Relaxed structures: P21/c Ba3P14(010) on P42/mnm SnO2(100)

1 cell of Ba3P14(010) on 4 of SnO2(100), with [100] along [001]; the film is strained by −1.9% and −4.9% in the plane and +3.2% along its normal. The learned potential PET-MAD placed the film on the substrate, for up to three pairs of terminations. DFT then relaxed up to 6 Å on each side of the interface, with the rest of the substrate held and the rest of the film rigid, and the same atoms of each slab alone.

The interface (9 Ba, 64 O, 42 P and 32 Sn atoms), relaxed in r2SCAN+rVV10:
147
Lattice="6.4097 0 0 0 9.5039 0 0 0 56" pbc="T T F"
O 3.204 1.725 7.541
O 6.409 1.725 7.541
O 3.204 6.477 7.541
O 6.409 6.477 7.541
Sn 1.601 2.321 8.575
Sn 4.806 2.321 8.575
Sn 1.601 7.073 8.575
Sn 4.806 7.073 8.575
O 0 3.425 9.434
O 3.205 3.425 9.434
O 0 8.177 9.434
O 3.205 8.177 9.434
O 1.601 0.973 10.092
O 4.806 0.973 10.092
O 1.601 5.725 10.092
O 4.806 5.725 10.092
Sn 3.203 0.005 10.977
Sn 6.408 0.005 10.977
Sn 3.203 4.757 10.977
Sn 6.408 4.757 10.977
O 1.601 3.822 11.884
O 4.806 3.822 11.884
O 1.601 8.574 11.884
O 4.806 8.574 11.884
O 0 1.451 12.436
O 3.205 1.451 12.436
O 0 6.203 12.436
O 3.205 6.203 12.436
Sn 1.602 2.376 13.349
Sn 4.807 2.376 13.349
Sn 1.602 7.128 13.349
Sn 4.807 7.128 13.349
O 0 3.3 14.272
O 3.205 3.3 14.272
O 0 8.052 14.272
O 3.205 8.052 14.272
O 1.602 0.923 14.801
O 4.807 0.923 14.801
O 1.602 5.676 14.801
O 4.807 5.676 14.801
Sn 0 0 15.725
Sn 3.205 0 15.725
Sn 0 4.752 15.725
Sn 3.205 4.752 15.725
O 1.602 3.828 16.648
O 4.807 3.828 16.648
O 1.602 8.58 16.648
O 4.807 8.58 16.648
O 0 1.452 17.177
O 3.205 1.452 17.177
O 0 6.204 17.177
O 3.205 6.204 17.177
Sn 1.602 2.376 18.101
Sn 4.807 2.376 18.101
Sn 1.602 7.128 18.101
Sn 4.807 7.128 18.101
O 0 3.3 19.024
O 3.205 3.3 19.024
O 0 8.052 19.024
O 3.205 8.052 19.024
O 1.602 0.923 19.553
O 4.807 0.923 19.553
O 1.602 5.676 19.553
O 4.807 5.676 19.553
Sn 0 0 20.477
Sn 3.205 0 20.477
Sn 0 4.752 20.477
Sn 3.205 4.752 20.477
O 1.599 8.582 21.35
O 1.6 3.825 21.439
O 4.807 3.824 21.438
O 4.814 8.583 21.357
O 0 6.191 21.919
O 3.209 6.202 21.896
O 6.405 1.448 21.971
O 3.204 1.458 21.956
Sn 1.601 7.147 22.787
Sn 4.821 7.153 22.803
Sn 1.602 2.352 22.9
Sn 4.797 2.355 22.905
O 3.207 8.095 23.594
O 0.02 8.09 23.699
O 3.191 3.324 23.887
O 6.402 3.307 23.854
O 4.759 5.74 24.28
O 1.601 5.759 24.296
O 1.648 0.987 24.408
O 4.795 1.004 24.428
Sn 6.372 4.825 25.157
Sn 3.244 9.325 25.176
Sn 3.155 4.794 25.273
Sn 0.055 9.379 25.355
O 4.804 8.411 26.007
O 1.716 8.485 26.107
O 1.493 4.417 26.459
O 4.789 4.457 26.458
P 6.317 1.541 27.354
P 4.941 0.29 28.49
P 1.746 1.353 28.522
Ba 6.14 4.388 28.731
P 6.176 7.993 28.762
P 1.498 8.926 29.608
P 5.127 1.502 30.337
P 0.859 1.309 30.63
Ba 4.311 8.027 31.332
P 1.82 4.927 31.362
P 3.859 4.932 32.049
P 0.749 6.611 32.356
Ba 3.045 1.958 33.184
P 0.554 4.485 33.188
P 2.138 7.588 33.666
P 3.464 5.861 34.033
P 5.177 9.226 34.255
P 1.973 4.476 34.828
P 0.254 1.11 35.044
P 5.399 2.864 35.451
Ba 6.224 6.671 35.864
P 3.755 9.28 35.888
P 3.995 1.873 36.729
P 0.628 0.147 36.999
P 5.017 0.161 37.725
Ba 1.147 3.188 37.885
P 3.697 6.207 38.068
P 1.67 6.224 38.786
P 4.713 4.486 39.051
P 4.952 6.579 39.913
Ba 2.488 9.193 39.921
P 3.302 3.493 40.323
P 2.039 5.247 40.738
P 0.324 1.887 40.956
P 3.522 6.634 41.537
P 5.247 0.501 41.751
P 0.101 8.25 42.163
P 1.748 1.846 42.597
Ba 5.707 4.45 42.558
P 1.536 9.233 43.428
P 4.845 1.448 43.723
P 0.464 1.433 44.406
Ba 4.345 7.828 44.495
P 1.761 5.028 44.899
P 3.844 4.908 45.471
P 0.881 6.762 46.04
Ba 2.81 2.097 46.491
P 0.667 4.718 46.936
P 2.491 7.688 47.107
P 3.707 5.886 47.467
P 2.209 4.574 48.399

The strained slab of P21/c Ba3P14(010) alone (9 Ba and 42 P atoms), relaxed in r2SCAN+rVV10:
51
Lattice="6.4097 0 0 0 9.5039 0 0 0 34.56" pbc="T T F"
P 0.086 1.724 6.791
P 4.983 0.423 7.684
P 6.198 8.133 8.064
P 1.611 1.593 8.28
Ba 5.875 4.192 8.668
P 1.374 9.064 9.18
P 4.815 1.42 9.692
P 0.474 1.305 10.314
Ba 4.319 8.011 10.649
P 1.812 4.926 10.762
P 3.842 4.892 11.453
P 0.754 6.62 11.741
Ba 2.968 1.889 12.559
P 0.532 4.502 12.581
P 2.157 7.584 13.045
P 3.449 5.844 13.421
P 5.162 9.209 13.643
P 1.958 4.46 14.216
P 0.239 1.093 14.432
P 5.385 2.847 14.839
Ba 6.209 6.654 15.252
P 3.74 9.263 15.275
P 3.981 1.856 16.117
P 0.614 0.13 16.387
P 5.002 0.144 17.113
Ba 1.132 3.171 17.273
P 3.682 6.19 17.456
P 1.655 6.207 18.174
P 4.698 4.469 18.439
P 4.937 6.562 19.301
Ba 2.473 9.176 19.309
P 3.287 3.476 19.711
P 2.024 5.23 20.126
P 0.309 1.87 20.344
P 3.507 6.617 20.925
P 5.232 0.484 21.138
P 0.086 8.233 21.551
Ba 5.692 4.433 21.946
P 1.734 1.829 21.985
P 1.521 9.216 22.816
P 4.83 1.431 23.111
P 0.449 1.416 23.794
Ba 4.33 7.811 23.883
P 1.746 5.011 24.287
P 3.829 4.891 24.859
P 0.866 6.745 25.428
Ba 2.795 2.08 25.879
P 0.652 4.701 26.324
P 2.476 7.671 26.495
P 3.692 5.87 26.855
P 2.194 4.557 27.787
